Relaxed structures: Sc2HfPt3

In Sc2HfPt3, every Hf atom was replaced by Ti, Zr or Ta. Each began in the structure of Sc2HfPt3, and the atoms and the lattice relaxed within its symmetry.

Sc2HfPt3 (Immm), relaxed in PBEsol (our DFT code):
{"group": "Immm", "cell": {"a": 3.406, "b": 4.307, "c": 14.924}, "sites": [["Hf", "2b", 0, 0.5, 0.5], ["Pt", "2d", 0, 0.5, 0], ["Pt", "4i", 0, 0, 0.1408], ["Sc", "4i", 0, 0, 0.3227]]}

Sc2HfPt3 (Immm), relaxed in SOGGA11 (VASP):
{"group": "Immm", "cell": {"a": 3.484, "b": 4.308, "c": 15.17}, "sites": [["Hf", "2b", 0, 0.5, 0.5], ["Pt", "2d", 0, 0.5, 0], ["Pt", "4i", 0, 0, 0.138], ["Sc", "4i", 0, 0, 0.3217]]}

Sc2HfPt3 (Immm), relaxed in r2SCAN+SOC (our DFT code):
{"group": "Immm", "cell": {"a": 3.425, "b": 4.322, "c": 15.039}, "sites": [["Hf", "2b", 0, 0.5, 0.5], ["Pt", "2d", 0, 0.5, 0], ["Pt", "4i", 0, 0, 0.1401], ["Sc", "4i", 0, 0, 0.3226]]}

Sc2HfPt3 (Immm), relaxed in HSE06 (our DFT code):
{"group": "Immm", "cell": {"a": 3.384, "b": 4.353, "c": 15.162}, "sites": [["Hf", "2b", 0, 0.5, 0.5], ["Pt", "2d", 0, 0.5, 0], ["Pt", "4i", 0, 0, 0.1401], ["Sc", "4i", 0, 0, 0.3228]]}

Sc2HfPt3 (Immm), relaxed in HISS (our DFT code):
{"group": "Immm", "cell": {"a": 3.343, "b": 4.387, "c": 15.142}, "sites": [["Hf", "2b", 0, 0.5, 0.5], ["Pt", "2d", 0, 0.5, 0], ["Pt", "4i", 0, 0, 0.1401], ["Sc", "4i", 0, 0, 0.3233]]}

Sc2TiPt3 (Immm), relaxed in PBEsol (our DFT code):
{"group": "Immm", "cell": {"a": 3.294, "b": 4.276, "c": 14.674}, "sites": [["Pt", "2d", 0, 0.5, 0], ["Pt", "4i", 0, 0, 0.1365], ["Sc", "4i", 0, 0, 0.3239], ["Ti", "2b", 0, 0.5, 0.5]]}

Sc2TiPt3 (Immm), relaxed in SOGGA11 (VASP):
{"group": "Immm", "cell": {"a": 3.407, "b": 4.272, "c": 14.848}, "sites": [["Pt", "2d", 0, 0.5, 0], ["Pt", "4i", 0, 0, 0.1344], ["Sc", "4i", 0, 0, 0.3235], ["Ti", "2b", 0, 0.5, 0.5]]}

Sc2TiPt3 (Immm), relaxed in HSE06 (our DFT code):
{"group": "Immm", "cell": {"a": 3.239, "b": 4.342, "c": 14.898}, "sites": [["Pt", "2d", 0, 0.5, 0], ["Pt", "4i", 0, 0, 0.1359], ["Sc", "4i", 0, 0, 0.324], ["Ti", "2b", 0, 0.5, 0.5]]}

Sc2ZrPt3 (Immm), relaxed in PBEsol (our DFT code):
{"group": "Immm", "cell": {"a": 3.439, "b": 4.284, "c": 14.968}, "sites": [["Pt", "2d", 0, 0.5, 0], ["Pt", "4i", 0, 0, 0.1411], ["Sc", "4i", 0, 0, 0.3217], ["Zr", "2b", 0, 0.5, 0.5]]}

Sc2ZrPt3 (Immm), relaxed in SOGGA11 (VASP):
{"group": "Immm", "cell": {"a": 3.509, "b": 4.284, "c": 15.198}, "sites": [["Pt", "2d", 0, 0.5, 0], ["Pt", "4i", 0, 0, 0.1379], ["Sc", "4i", 0, 0, 0.3208], ["Zr", "2b", 0, 0.5, 0.5]]}

Sc2ZrPt3 (Immm), relaxed in HSE06 (our DFT code):
{"group": "Immm", "cell": {"a": 3.42, "b": 4.326, "c": 15.194}, "sites": [["Pt", "2d", 0, 0.5, 0], ["Pt", "4i", 0, 0, 0.1402], ["Sc", "4i", 0, 0, 0.3217], ["Zr", "2b", 0, 0.5, 0.5]]}

Sc2TaPt3 (Immm), unstable to distortion according to a learned potential, relaxed in PBEsol (our DFT code):
{"group": "Immm", "cell": {"a": 3.388, "b": 4.284, "c": 14.765}, "sites": [["Pt", "2d", 0, 0.5, 0], ["Pt", "4i", 0, 0, 0.1367], ["Sc", "4i", 0, 0, 0.3224], ["Ta", "2b", 0, 0.5, 0.5]]}

Sc2TaPt3 (Immm), unstable to distortion according to a learned potential, relaxed in SOGGA11 (VASP):
{"group": "Immm", "cell": {"a": 3.455, "b": 4.294, "c": 15.025}, "sites": [["Pt", "2d", 0, 0.5, 0], ["Pt", "4i", 0, 0, 0.1342], ["Sc", "4i", 0, 0, 0.3217], ["Ta", "2b", 0, 0.5, 0.5]]}

Sc2TaPt3 (Immm), unstable to distortion according to a learned potential, relaxed in r2SCAN+SOC (our DFT code):
{"group": "Immm", "cell": {"a": 3.404, "b": 4.302, "c": 14.877}, "sites": [["Pt", "2d", 0, 0.5, 0], ["Pt", "4i", 0, 0, 0.136], ["Sc", "4i", 0, 0, 0.3225], ["Ta", "2b", 0, 0.5, 0.5]]}

Sc2TaPt3 (Immm), unstable to distortion according to a learned potential, relaxed in HSE06 (our DFT code):
{"group": "Immm", "cell": {"a": 3.412, "b": 4.312, "c": 14.825}, "sites": [["Pt", "2d", 0, 0.5, 0], ["Pt", "4i", 0, 0, 0.1355], ["Sc", "4i", 0, 0, 0.3221], ["Ta", "2b", 0, 0.5, 0.5]]}

Sc2TaPt3 (Immm), unstable to distortion according to a learned potential, relaxed in HISS (our DFT code):
{"group": "Immm", "cell": {"a": 3.398, "b": 4.314, "c": 14.812}, "sites": [["Pt", "2d", 0, 0.5, 0], ["Pt", "4i", 0, 0, 0.135], ["Sc", "4i", 0, 0, 0.3223], ["Ta", "2b", 0, 0.5, 0.5]]}
